Relaxed point defects in SrAl2O4 (Pnma)

Each is one defect in a periodic cell, named by the atoms that it adds and removes. Nearby atoms may have rearranged, and its site needn't be the most stable one. Unless it was free, the lattice is the bulk crystal's, which may come from another functional.

Al in place of one O atom (Al33O63Sr16, charge +5), loosely relaxed in r2SCAN:
112
Lattice="-9.2311 -5.8118 0 9.2311 -5.8118 0 0 -5.8118 10.5991" pbc="T T T"
O 1.08 -9.412 0.144
O 1.08 -0.761 0.145
O 3.947 -6.303 0.454
O 3.948 -3.874 0.452
O 3.984 -9.414 0.754
O -5.246 -6.569 0.755
Al -0.579 -9.434 1.075
Al 5.255 -8.053 1.139
Al -3.974 -7.928 1.141
Al 8.652 -6.549 1.075
Al -0.897 -6.536 1.16
Al -4.055 -5.085 1.153
Al -0.897 -3.636 1.16
O -2.862 -9.459 1.449
O 6.369 -6.524 1.447
Al 5.157 -5.086 1.36
O -2.757 -6.539 1.524
O -2.757 -3.632 1.525
Sr -6.957 -8.034 1.644
Sr 2.273 -7.952 1.645
Sr 2.276 -10.897 1.695
O -0.317 -5.086 2.249
Sr 2.056 -5.085 2.211
O -0.184 -10.898 2.256
O -0.205 -7.952 2.253
O -0.204 -2.221 2.253
O -4.839 -8.052 2.964
O 4.392 -7.933 2.965
O -4.819 -5.086 3.007
O 4.359 -5.086 3.015
Sr -2.301 -10.902 3.647
Sr -2.346 -7.995 3.645
Sr 6.884 -7.981 3.645
Sr -2.389 -5.09 3.673
O 1.901 -12.362 3.796
O 1.9 -9.433 3.797
O 1.828 -6.559 3.921
O 1.827 -3.613 3.921
Al 0.627 -10.898 4.168
Al 3.918 -9.448 4.219
Al -8.63 -7.984 4.212
Al 0.601 -7.999 4.213
Al -5.313 -6.536 4.219
Al -5.264 -9.418 4.284
Al 3.967 -6.566 4.284
Al 0.491 -5.085 4.39
O -0.608 -12.355 4.507
O -0.608 -9.441 4.507
O -0.655 -6.534 4.578
O -0.656 -3.637 4.578
O -3.561 -9.452 5.14
O 5.657 -9.433 5.148
O -3.574 -6.551 5.147
O 5.67 -6.532 5.14
O -5.58 -10.898 5.433
O -5.57 -7.982 5.444
O 3.661 -8.003 5.444
O 3.667 -10.898 5.453
O 0.618 -13.795 6.096
O 0.624 -10.898 6.059
O 0.618 -8.001 6.096
O 0.598 -5.086 6.181
Al -0.605 -12.346 6.402
Al -3.866 -10.898 6.375
Al 5.425 -10.898 6.359
Al -0.604 -9.45 6.402
Al -3.815 -8.008 6.359
Al 5.415 -7.976 6.359
Al 8.631 -9.421 6.473
Al -0.6 -6.563 6.473
O -1.862 -13.796 6.836
O -1.864 -10.898 6.802
O -1.861 -8.001 6.836
Sr 2.355 -12.347 6.851
Sr -6.848 -9.448 6.917
Sr 2.355 -9.45 6.852
Sr 2.384 -6.536 6.918
O -1.875 -5.086 6.886
O 4.989 -12.378 7.601
O -4.375 -12.349 7.574
O -4.375 -9.447 7.574
O 4.987 -9.418 7.602
O 0.197 -12.335 8.319
O 0.197 -9.461 8.319
O 0.248 -15.237 8.357
O 0.248 -6.56 8.357
O 3.267 -10.9 8.793
Sr -2.279 -12.352 8.886
Sr -2.279 -9.443 8.886
O 2.777 -13.852 8.986
Sr 7.111 -9.422 8.983
O 2.777 -7.944 8.988
Sr -2.12 -6.563 8.983
O -6.475 -10.898 9.081
Al 4.109 -12.655 9.175
Al 4.109 -9.141 9.178
Al 0.37 -10.898 9.442
Al 0.773 -13.796 9.469
Al -5.205 -12.275 9.452
Al -8.433 -10.898 9.511
Al -5.206 -9.521 9.452
Al 0.773 -8.001 9.469
O -3.933 -13.788 9.854
O -3.978 -10.898 9.852
O -3.933 -8.008 9.851
Al 2.695 -10.901 10.406
O -0.961 -16.71 10.471
O -0.895 -13.712 10.466
O 1.339 -12.141 10.547
O -1.064 -10.898 10.494
O 1.341 -9.658 10.546
O -0.894 -8.084 10.466

Al in place of one O atom (Al33O63Sr16, charge -1), loosely relaxed in r2SCAN:
112
Lattice="-9.2311 -5.8118 0 9.2311 -5.8118 0 0 -5.8118 10.5991" pbc="T T T"
O 1.133 -6.526 0.056
O 0.995 -9.452 0.177
O -8.242 -6.506 0.201
O 0.941 -3.503 0.234
O 3.968 -9.425 0.774
O -5.256 -6.513 0.807
O 4.05 -6.499 0.841
O 4.105 -3.591 0.927
Al -0.689 -6.521 1.028
Al -0.714 -9.431 1.087
Al 5.201 -7.967 1.146
Al 8.498 -6.514 1.105
Al -4.054 -5.06 1.13
Al -0.713 -3.587 1.056
Al -3.997 -7.953 1.198
Al 5.262 -5.087 1.173
O -2.749 -6.515 1.5
O -2.765 -3.626 1.5
O -2.669 -9.414 1.565
Sr 2.272 -7.956 1.636
O 6.515 -6.535 1.576
Sr 2.227 -10.87 1.702
Sr -6.976 -7.957 1.685
Sr 2.259 -5.024 1.72
O -0.237 -5.087 2.201
O -0.224 -10.885 2.297
O -0.186 -7.96 2.251
O -0.244 -2.154 2.307
O 4.384 -7.998 3.044
O -4.859 -5.074 3.035
O -4.811 -7.96 3.055
O 4.412 -5.079 3.071
Sr -2.322 -7.988 3.63
Sr 6.857 -7.998 3.641
Sr -2.363 -5.086 3.582
Sr -2.348 -10.9 3.653
O 1.856 -12.348 3.811
O 1.876 -9.445 3.785
O 1.884 -6.533 3.773
O 1.863 -3.628 3.787
Al 0.595 -10.897 4.205
Al -5.292 -9.443 4.232
Al -8.66 -7.995 4.156
Al 0.633 -7.996 4.16
Al -5.305 -6.529 4.234
Al 3.909 -6.547 4.232
Al 0.6 -5.09 4.166
Al 3.878 -9.451 4.252
O -0.64 -12.35 4.545
O -0.612 -9.438 4.523
O -0.606 -6.536 4.488
O -0.633 -3.664 4.495
O -3.578 -9.45 5.127
O 5.628 -9.467 5.1
O 5.627 -6.55 5.137
O -3.583 -6.526 5.088
O -5.61 -10.908 5.448
O -5.581 -8.004 5.442
O 3.616 -10.912 5.481
O 3.61 -8.013 5.463
O 0.602 -13.85 6.043
O 0.664 -7.989 6.049
O 0.645 -5.109 6.042
O 0.605 -10.891 6.107
Al 5.395 -10.895 6.342
Al -3.834 -7.998 6.325
Al -0.654 -12.389 6.424
Al -3.894 -10.91 6.364
Al 8.634 -9.471 6.4
Al -0.599 -9.41 6.411
Al 5.347 -8.019 6.352
Al -0.564 -6.544 6.368
O -1.913 -13.84 6.733
O -1.861 -7.974 6.712
O -1.91 -10.901 6.801
O -1.83 -5.095 6.762
Sr 2.34 -12.431 6.891
Sr -6.869 -9.49 6.925
Sr 2.384 -6.57 6.971
Sr 2.402 -9.49 7.138
O 5.064 -12.384 7.511
O 4.939 -9.459 7.532
O -4.387 -9.449 7.532
O -4.398 -12.363 7.551
O -0.057 -12.49 8.234
O 0.187 -15.312 8.31
O -0.024 -9.282 8.258
O 0.267 -6.522 8.339
Sr -2.371 -12.375 8.922
Sr -2.366 -9.41 8.913
Sr 7.02 -9.417 8.915
Sr -2.072 -6.526 8.888
O 2.58 -14.107 8.99
O -6.512 -10.936 9.11
Al 0.274 -10.863 9.112
O 2.691 -7.852 9.13
Al 4.402 -12.336 9.283
Al 0.733 -13.867 9.474
Al -5.278 -12.334 9.512
Al 2.448 -11.221 9.508
Al -8.487 -10.894 9.543
Al -5.316 -9.464 9.475
Al 4.084 -9.406 9.649
Al 0.731 -7.952 9.578
O -4.041 -10.887 9.829
O -3.976 -8.001 9.833
O -4.002 -13.788 9.875
O 5.47 -10.891 9.905
O -0.98 -13.771 10.449
O -1.063 -10.897 10.368
O -0.999 -16.691 10.462
O -1.062 -7.951 10.473

Al in place of one O atom (Al33O63Sr16, charge -3), loosely relaxed in r2SCAN:
112
Lattice="-9.2311 -5.8118 0 9.2311 -5.8118 0 0 -5.8118 10.5991" pbc="T T T"
O 0.951 -9.475 0.199
O 0.852 -6.708 0.225
O -8.278 -6.513 0.199
O 0.854 -3.466 0.23
O 3.954 -9.452 0.808
O -5.275 -6.527 0.811
O 4.136 -6.572 0.945
O 4.133 -3.593 0.942
Al -0.762 -9.461 1.098
Al -0.76 -6.586 1.069
Al 8.469 -6.525 1.1
Al -4.077 -5.083 1.15
Al -0.759 -3.587 1.07
Al -4.005 -7.965 1.212
Al 5.225 -8.014 1.211
Al 5.271 -5.084 1.252
O -2.769 -6.532 1.534
Sr 2.214 -5.086 1.45
O -2.771 -3.639 1.534
O -2.677 -9.444 1.636
Sr 2.246 -7.968 1.65
O 6.557 -6.542 1.638
Sr 2.199 -10.897 1.701
Sr -6.985 -8.012 1.656
O -0.256 -5.087 2.22
O -0.227 -10.899 2.306
O -0.245 -8.02 2.311
O -0.245 -2.155 2.313
O -4.811 -7.96 3.048
O 4.418 -8.024 3.047
O -4.848 -5.086 3.01
O 4.424 -5.084 3.071
Sr -2.342 -5.087 3.597
Sr -2.316 -10.898 3.692
Sr -2.331 -7.999 3.664
Sr 6.9 -7.987 3.665
O 1.875 -12.35 3.793
O 1.876 -9.447 3.793
O 1.889 -6.552 3.751
O 1.889 -3.62 3.753
Al 0.642 -5.087 4.098
Al 0.61 -10.9 4.223
Al -5.317 -9.448 4.207
Al 3.932 -9.45 4.221
Al -8.627 -7.992 4.156
Al 0.606 -7.995 4.154
Al -5.3 -6.534 4.223
Al 3.913 -6.536 4.206
O -0.599 -6.523 4.483
O -0.6 -3.653 4.485
O -0.601 -12.349 4.559
O -0.6 -9.449 4.559
O -3.58 -9.453 5.129
O 5.655 -9.464 5.056
O -3.576 -6.52 5.057
O 5.651 -6.531 5.127
O -5.613 -10.9 5.436
O 3.638 -10.899 5.436
O -5.572 -8.01 5.417
O 3.658 -7.975 5.417
O 0.637 -13.844 6.049
O 0.639 -7.954 6.047
O 0.676 -5.09 6.016
O 0.637 -10.9 6.113
Al -3.832 -7.985 6.328
Al 5.398 -7.997 6.327
Al -3.891 -10.897 6.36
Al 5.383 -10.897 6.35
Al 8.669 -9.464 6.377
Al -0.56 -6.524 6.371
Al -0.584 -12.377 6.458
Al -0.585 -9.422 6.459
O -1.862 -13.816 6.705
O -1.859 -7.982 6.706
O -1.795 -5.088 6.731
O -1.893 -10.898 6.804
Sr 2.429 -12.433 6.958
Sr -6.852 -9.453 6.954
Sr 2.426 -9.374 6.951
Sr 2.383 -6.537 6.961
O 5.084 -12.388 7.466
O -4.382 -12.343 7.526
O -4.384 -9.448 7.526
O 5.078 -9.403 7.462
O 0.2 -15.305 8.321
O -0.032 -12.49 8.291
O -0.028 -9.311 8.293
O 0.213 -6.5 8.325
Sr -2.367 -12.38 8.916
Sr -2.368 -9.415 8.918
Sr 7.052 -9.445 8.875
Sr -2.165 -6.54 8.872
O 2.573 -14.091 9.069
O -6.512 -10.9 9.121
O 2.596 -7.721 9.082
Al 2.575 -10.903 9.192
Al 0.361 -10.903 9.332
Al 0.717 -13.852 9.531
Al -5.313 -12.334 9.517
Al -8.518 -10.899 9.55
Al -5.319 -9.451 9.513
Al 0.72 -7.951 9.535
Al 4.237 -12.321 9.621
Al 4.206 -9.448 9.622
O -4.051 -10.896 9.845
O -4.006 -13.773 9.871
O -4.007 -8.017 9.87
O 5.502 -10.899 9.991
O -1.126 -10.898 10.417
O -1.027 -16.711 10.462
O -1.131 -13.855 10.478
O -1.13 -7.943 10.479

Al in place of one O atom (Al33O63Sr16, charge +2, atomic moments summing to 0.5 μB), loosely relaxed in r2SCAN:
112
Lattice="-9.2311 -5.8118 0 9.2311 -5.8118 0 0 -5.8118 10.5991" pbc="T T T"
O 0.982 -9.444 0.15
O 1.015 -6.546 0.148
O 1.015 -3.624 0.148
O 0.982 -0.726 0.15
O 4.003 -9.442 0.791
O -5.228 -6.54 0.791
O 3.98 -6.541 0.786
O 3.98 -3.63 0.786
Al -0.779 -9.432 1.039
Al 8.452 -6.551 1.039
Al -4.012 -7.99 1.113
Al 5.22 -7.994 1.113
Al -0.717 -6.536 1.068
Al -3.992 -5.086 1.115
Al 5.192 -5.086 1.092
Al -0.717 -3.635 1.068
O -2.772 -9.437 1.482
O -2.739 -6.537 1.509
O 6.459 -6.546 1.482
O -2.738 -3.635 1.509
Sr 2.246 -10.898 1.556
Sr -6.993 -7.982 1.673
Sr 2.238 -7.999 1.674
Sr 2.236 -5.086 1.664
O -0.43 -10.897 2.203
O -0.263 -7.99 2.27
O -0.212 -5.085 2.273
O -0.263 -2.181 2.27
O -4.811 -8.018 3.047
O 4.421 -7.965 3.048
O -4.788 -5.085 3.089
O 4.319 -5.086 3.053
O 1.55 -12.217 3.63
Sr -2.569 -10.897 3.598
O 1.548 -9.577 3.629
Sr -2.364 -7.993 3.615
Sr 6.868 -7.989 3.615
Sr -2.313 -5.085 3.593
O 1.863 -6.572 3.797
O 1.863 -3.599 3.797
Al 0.14 -10.897 3.911
Al -8.703 -7.99 4.149
Al 0.527 -7.993 4.149
Al 0.601 -5.085 4.18
Al -5.373 -9.466 4.254
Al 4.158 -9.307 4.256
Al -5.073 -6.675 4.256
Al 3.859 -6.517 4.254
O -0.636 -6.541 4.544
O -0.636 -3.63 4.544
O -0.779 -12.335 4.56
O -0.779 -9.46 4.56
Al 2.356 -10.896 4.675
O -3.593 -9.456 5.173
O 5.684 -9.492 5.202
O -3.547 -6.491 5.202
O 5.638 -6.527 5.173
O -5.64 -10.897 5.473
O -5.565 -8.04 5.481
O 3.667 -7.941 5.482
O 0.857 -10.897 5.862
O 0.65 -13.766 6.035
O 0.65 -8.029 6.034
O 0.648 -5.085 6.069
Al -0.575 -12.368 6.433
Al -3.913 -10.897 6.382
Al -0.575 -9.427 6.433
Al 8.676 -9.432 6.445
Al -3.847 -8.03 6.417
Al 5.385 -7.952 6.417
Al -0.556 -6.551 6.445
Al 5.576 -10.897 6.487
O -1.851 -13.808 6.828
O -1.726 -10.897 6.833
O -1.851 -7.987 6.828
O -1.818 -5.085 6.854
Sr -6.853 -9.453 6.98
Sr 2.377 -6.53 6.98
Sr 2.434 -12.409 7.086
Sr 2.434 -9.385 7.086
O -4.361 -12.337 7.587
O 4.889 -12.327 7.555
O -4.361 -9.457 7.587
O 4.889 -9.467 7.555
O 0.242 -15.241 8.314
O 0.265 -12.337 8.304
O 0.264 -9.457 8.304
O 0.242 -6.553 8.314
Sr -2.227 -12.339 8.933
Sr -2.227 -9.456 8.933
Sr 6.995 -9.429 8.948
Sr -2.237 -6.554 8.948
O 2.772 -13.813 9.114
O -6.472 -10.897 9.109
O 2.773 -10.897 9.109
O 2.772 -7.98 9.114
Al 0.723 -13.804 9.533
Al 4.038 -12.353 9.517
Al -5.187 -12.345 9.481
Al -8.53 -10.897 9.51
Al 0.728 -10.897 9.531
Al -5.188 -9.45 9.482
Al 4.038 -9.442 9.517
Al 0.722 -7.99 9.533
O -3.976 -13.804 9.828
O -3.969 -10.897 9.837
O 5.251 -10.898 9.827
O -3.976 -7.991 9.828
O -1.014 -13.791 10.436
O -0.996 -10.897 10.447
O 8.208 -10.898 10.4
O -1.014 -8.004 10.436

Al in place of one O atom (Al33O63Sr16, charge +4, atomic moments summing to 0.3 μB), loosely relaxed in r2SCAN:
112
Lattice="-9.2311 -5.8118 0 9.2311 -5.8118 0 0 -5.8118 10.5991" pbc="T T T"
O 1.087 -9.405 0.148
O 1.086 -0.767 0.148
O 3.862 -6.316 0.505
O 3.862 -3.858 0.504
O 3.985 -9.42 0.761
O -5.246 -6.564 0.761
Al -0.594 -9.431 1.072
Al 5.258 -8.056 1.146
Al -3.972 -7.928 1.146
Al 8.637 -6.554 1.072
Al -0.875 -6.533 1.147
Al -4.05 -5.086 1.146
Al -0.875 -3.64 1.147
Al 5.196 -5.086 1.207
O -2.839 -9.434 1.458
O 6.392 -6.551 1.458
O -2.748 -6.533 1.523
O -2.749 -3.64 1.522
Sr -6.963 -8.039 1.649
Sr 2.268 -7.944 1.65
Sr 2.272 -10.898 1.692
O -0.31 -5.086 2.245
Sr 2.098 -5.085 2.22
O -0.185 -10.898 2.26
O -0.204 -7.95 2.258
O -0.204 -2.223 2.258
O -4.831 -8.04 2.965
O 4.399 -7.944 2.966
O -4.822 -5.086 3.007
O 4.399 -5.086 2.99
Sr -2.323 -10.897 3.608
Sr -2.342 -7.997 3.642
Sr 6.889 -7.987 3.642
Sr -2.386 -5.085 3.664
O 1.897 -12.362 3.795
O 1.897 -9.433 3.796
O 1.826 -6.559 3.926
O 1.826 -3.612 3.927
Al 0.617 -10.897 4.168
Al 3.921 -9.448 4.22
Al -8.629 -7.984 4.214
Al 0.602 -8 4.215
Al -5.31 -6.534 4.22
Al -5.239 -9.424 4.266
Al 3.991 -6.56 4.266
Al 0.491 -5.086 4.391
O -0.612 -12.354 4.51
O -0.612 -9.441 4.51
O -0.653 -6.532 4.583
O -0.653 -3.64 4.583
O -3.55 -9.451 5.138
O 5.658 -9.437 5.137
O -3.573 -6.547 5.136
O 5.68 -6.533 5.137
O -5.569 -10.898 5.421
O -5.566 -7.989 5.433
O 3.664 -7.994 5.433
O 3.66 -10.898 5.452
O 0.621 -13.794 6.098
O 0.628 -10.898 6.061
O 0.621 -8.001 6.098
O 0.604 -5.086 6.181
Al -0.603 -12.346 6.406
Al -3.855 -10.898 6.372
Al 5.418 -10.898 6.365
Al -0.603 -9.45 6.406
Al -3.822 -8.002 6.358
Al 5.409 -7.983 6.358
Al 8.629 -9.421 6.485
Al -0.602 -6.562 6.485
O -1.863 -13.794 6.826
O -1.863 -10.898 6.807
O -1.863 -8.001 6.826
Sr 2.365 -12.353 6.859
Sr -6.837 -9.447 6.916
Sr 2.366 -9.443 6.86
Sr 2.394 -6.537 6.917
O -1.872 -5.086 6.875
O 4.96 -12.388 7.571
O -4.369 -12.346 7.568
O -4.369 -9.449 7.568
O 4.959 -9.408 7.572
O 0.196 -12.337 8.314
O 0.196 -9.459 8.314
O 0.261 -15.238 8.355
O 0.261 -6.557 8.355
O 3.187 -10.899 8.815
Sr -2.275 -12.358 8.888
Sr -2.274 -9.438 8.888
O 2.801 -13.822 8.995
Sr 7.085 -9.44 9.003
O 2.801 -7.975 8.995
Sr -2.146 -6.545 9.003
O -6.473 -10.898 9.079
Al 4.157 -12.576 9.207
Al 4.157 -9.221 9.208
Al 0.36 -10.898 9.428
Al 0.776 -13.794 9.473
Al -5.211 -12.297 9.457
Al -8.433 -10.898 9.515
Al -5.211 -9.499 9.457
Al 0.776 -8.002 9.473
O -3.984 -10.898 9.847
O -3.942 -13.79 9.863
O -3.942 -8.007 9.863
Al 2.651 -10.899 10.423
O -0.93 -16.71 10.477
O -0.894 -13.714 10.467
O -1.075 -10.898 10.482
O -0.893 -8.082 10.467
O 1.293 -12.138 10.567
O 1.293 -9.658 10.567

Al in place of one O atom (Al33O63Sr16, charge -2, atomic moments summing to 0.4 μB), loosely relaxed in r2SCAN:
112
Lattice="-9.2311 -5.8118 0 9.2311 -5.8118 0 0 -5.8118 10.5991" pbc="T T T"
O 0.966 -9.47 0.192
O 0.889 -6.661 0.197
O -8.256 -6.521 0.192
O 0.894 -3.509 0.207
O 3.964 -9.447 0.802
O -5.262 -6.522 0.81
O 4.116 -6.555 0.877
O 4.108 -3.595 0.87
Al -0.746 -9.457 1.095
Al -0.743 -6.577 1.064
Al 8.484 -6.53 1.099
Al -4.06 -5.078 1.148
Al -0.743 -3.598 1.066
Al -4.005 -7.971 1.191
Al 5.222 -7.998 1.187
Al 5.266 -5.079 1.179
O -2.762 -6.531 1.531
Sr 2.236 -5.083 1.53
O -2.767 -3.636 1.53
O -2.691 -9.436 1.601
Sr 2.254 -7.973 1.633
O 6.545 -6.547 1.603
Sr 2.213 -10.894 1.702
Sr -6.978 -8 1.652
O -0.249 -5.087 2.224
O -0.229 -10.901 2.301
O -0.236 -8.013 2.297
O -0.238 -2.164 2.301
O -4.826 -7.969 3.045
O 4.4 -8.011 3.044
O -4.856 -5.083 3.033
O 4.399 -5.08 3.049
Sr -2.359 -5.087 3.605
Sr -2.34 -10.899 3.661
Sr -2.344 -7.997 3.655
Sr 6.884 -7.99 3.654
O 1.877 -6.541 3.744
O 1.876 -3.632 3.75
O 1.87 -12.351 3.795
O 1.872 -9.447 3.792
Al 0.602 -7.997 4.147
Al 0.616 -5.089 4.118
Al 0.597 -10.901 4.209
Al -5.324 -9.448 4.208
Al 3.911 -9.446 4.232
Al -8.635 -7.994 4.152
Al -5.318 -6.535 4.234
Al 3.904 -6.534 4.207
O -0.617 -12.352 4.548
O -0.615 -9.45 4.547
O -0.613 -6.53 4.486
O -0.615 -3.651 4.491
O 5.638 -9.46 5.09
O -3.593 -9.45 5.125
O -3.592 -6.527 5.092
O 5.637 -6.535 5.123
O -5.619 -10.9 5.436
O -5.592 -8.005 5.434
O 3.635 -7.98 5.433
O 3.626 -10.9 5.468
O 0.633 -13.841 6.045
O 0.639 -7.963 6.042
O 0.659 -5.095 6.023
O 0.627 -10.902 6.106
Al -3.848 -7.992 6.338
Al 5.38 -7.99 6.336
Al -0.602 -12.378 6.442
Al -3.893 -10.897 6.353
Al 5.385 -10.895 6.359
Al 8.658 -9.463 6.384
Al -0.599 -9.425 6.442
Al -0.567 -6.531 6.369
O -1.875 -13.819 6.718
O -1.867 -7.98 6.718
O -1.818 -5.09 6.748
O -1.897 -10.898 6.792
Sr 2.391 -12.428 6.961
Sr -6.859 -9.466 6.954
Sr 2.387 -9.39 6.955
Sr 2.384 -6.535 6.965
O 5.047 -12.388 7.518
O -4.38 -12.337 7.532
O -4.385 -9.449 7.532
O 5.021 -9.396 7.509
O 0.206 -15.307 8.317
O -0.014 -12.482 8.277
O -0.006 -9.321 8.283
O 0.239 -6.51 8.325
Sr -2.345 -12.365 8.905
Sr -2.348 -9.427 8.908
Sr 7.062 -9.438 8.892
Sr -2.126 -6.545 8.881
O 2.595 -14.084 9.058
O -6.513 -10.906 9.12
O 2.666 -7.759 9.091
Al 2.599 -10.921 9.232
Al 0.358 -10.905 9.315
Al 0.716 -13.851 9.525
Al 4.311 -12.356 9.479
Al -5.288 -12.309 9.516
Al -8.503 -10.9 9.549
Al -5.308 -9.459 9.506
Al 4.204 -9.35 9.499
Al 0.72 -7.958 9.538
O -4.04 -10.89 9.84
O -3.972 -13.744 9.862
O 5.503 -10.903 9.927
O -3.978 -8.035 9.854
O -1.113 -10.897 10.41
O -1.011 -16.713 10.462
O -1.094 -13.844 10.472
O -1.091 -7.956 10.474

Al in place of one Sr atom (Al33O64Sr15, charge +1), loosely relaxed in r2SCAN:
112
Lattice="-9.2311 -5.8118 0 9.2311 -5.8118 0 0 -5.8118 10.5991" pbc="T T T"
O 1.122 -9.617 0.141
O -8.11 -6.363 0.14
O 1.057 -6.573 0.184
O 1.056 -3.595 0.185
Al -6.751 -5.085 0.285
O 3.756 -9.622 0.674
O -5.476 -6.36 0.674
O 3.956 -6.563 0.8
O 3.957 -3.606 0.8
Al -0.74 -9.468 1.132
Al -0.647 -6.551 1.086
Al 8.492 -6.512 1.132
Al -0.648 -3.619 1.086
Al -4.018 -8.047 1.184
Al 5.214 -7.933 1.186
Al -4.107 -5.087 1.176
Al 5.181 -5.085 1.165
O -2.754 -9.454 1.53
O -2.861 -6.557 1.501
O 6.478 -6.527 1.531
O -2.863 -3.614 1.5
Sr 2.253 -5.085 1.709
Sr 2.223 -8.138 1.761
Sr -7.008 -7.838 1.76
O -0.254 -10.896 2.269
O -0.236 -8.001 2.274
O -0.231 -5.085 2.278
O -0.237 -2.168 2.274
O -4.845 -7.974 3.009
O 4.384 -8.009 3.009
O -4.851 -5.084 3.017
O 4.393 -5.085 3.043
Sr -2.39 -5.085 3.614
Sr -2.351 -10.895 3.667
Sr -2.366 -7.983 3.654
Sr 6.863 -8 3.654
O 1.861 -6.535 3.823
O 1.862 -3.634 3.822
O 1.871 -12.371 3.866
O 1.869 -9.422 3.864
Al 0.66 -10.898 4.089
Al 3.861 -9.471 4.202
Al -5.337 -9.441 4.237
Al -8.634 -7.987 4.22
Al 0.596 -7.995 4.22
Al -5.369 -6.511 4.202
Al 3.894 -6.54 4.237
Al 0.582 -5.084 4.199
O -0.63 -12.361 4.529
O -0.63 -9.434 4.529
O -0.639 -6.534 4.541
O -0.639 -3.635 4.542
O -3.6 -9.442 5.158
O 5.628 -9.448 5.157
O -3.603 -6.533 5.158
O 5.631 -6.538 5.157
O -5.612 -10.896 5.475
O 3.614 -10.897 5.456
O -5.613 -7.996 5.452
O 3.617 -7.985 5.452
O 0.619 -13.813 6.107
O 0.624 -10.898 6.069
O 0.619 -7.98 6.107
O 0.615 -5.084 6.105
Al -0.587 -12.339 6.411
Al -3.869 -10.897 6.378
Al 5.329 -10.897 6.37
Al -0.585 -9.455 6.411
Al 8.611 -9.44 6.432
Al -3.891 -7.98 6.367
Al 5.339 -8.001 6.366
Al -0.619 -6.542 6.431
O -1.872 -13.801 6.828
O -1.862 -10.896 6.834
O -1.87 -7.992 6.827
Sr 2.369 -12.348 6.94
Sr -6.87 -9.434 6.948
Sr 2.368 -9.445 6.94
O -1.874 -5.085 6.854
Sr 2.361 -6.546 6.95
O -4.365 -12.358 7.587
O 4.832 -12.355 7.589
O -4.366 -9.435 7.586
O 4.832 -9.437 7.589
O 0.195 -15.256 8.353
O 0.264 -12.35 8.364
O 0.263 -9.442 8.364
O 0.195 -6.536 8.352
Sr 6.923 -9.423 8.941
Sr -2.308 -6.558 8.941
Sr -2.179 -12.355 8.963
Sr -2.18 -9.437 8.963
O 2.758 -13.817 9.067
O -6.383 -10.895 9.078
O 2.734 -10.896 9.112
O 2.758 -7.977 9.066
Al -5.091 -12.383 9.372
Al -8.793 -10.896 9.449
Al -5.089 -9.409 9.371
Al 0.773 -13.793 9.523
Al 3.983 -12.344 9.505
Al 0.772 -10.896 9.544
Al 3.983 -9.447 9.505
Al 0.771 -7.999 9.522
O -3.926 -10.897 9.828
O -3.995 -13.776 9.897
O 5.215 -10.896 9.864
O -3.995 -8.017 9.899
O -0.931 -13.859 10.469
O -0.96 -10.896 10.476
O 8.152 -10.896 10.458
O -0.932 -7.934 10.469
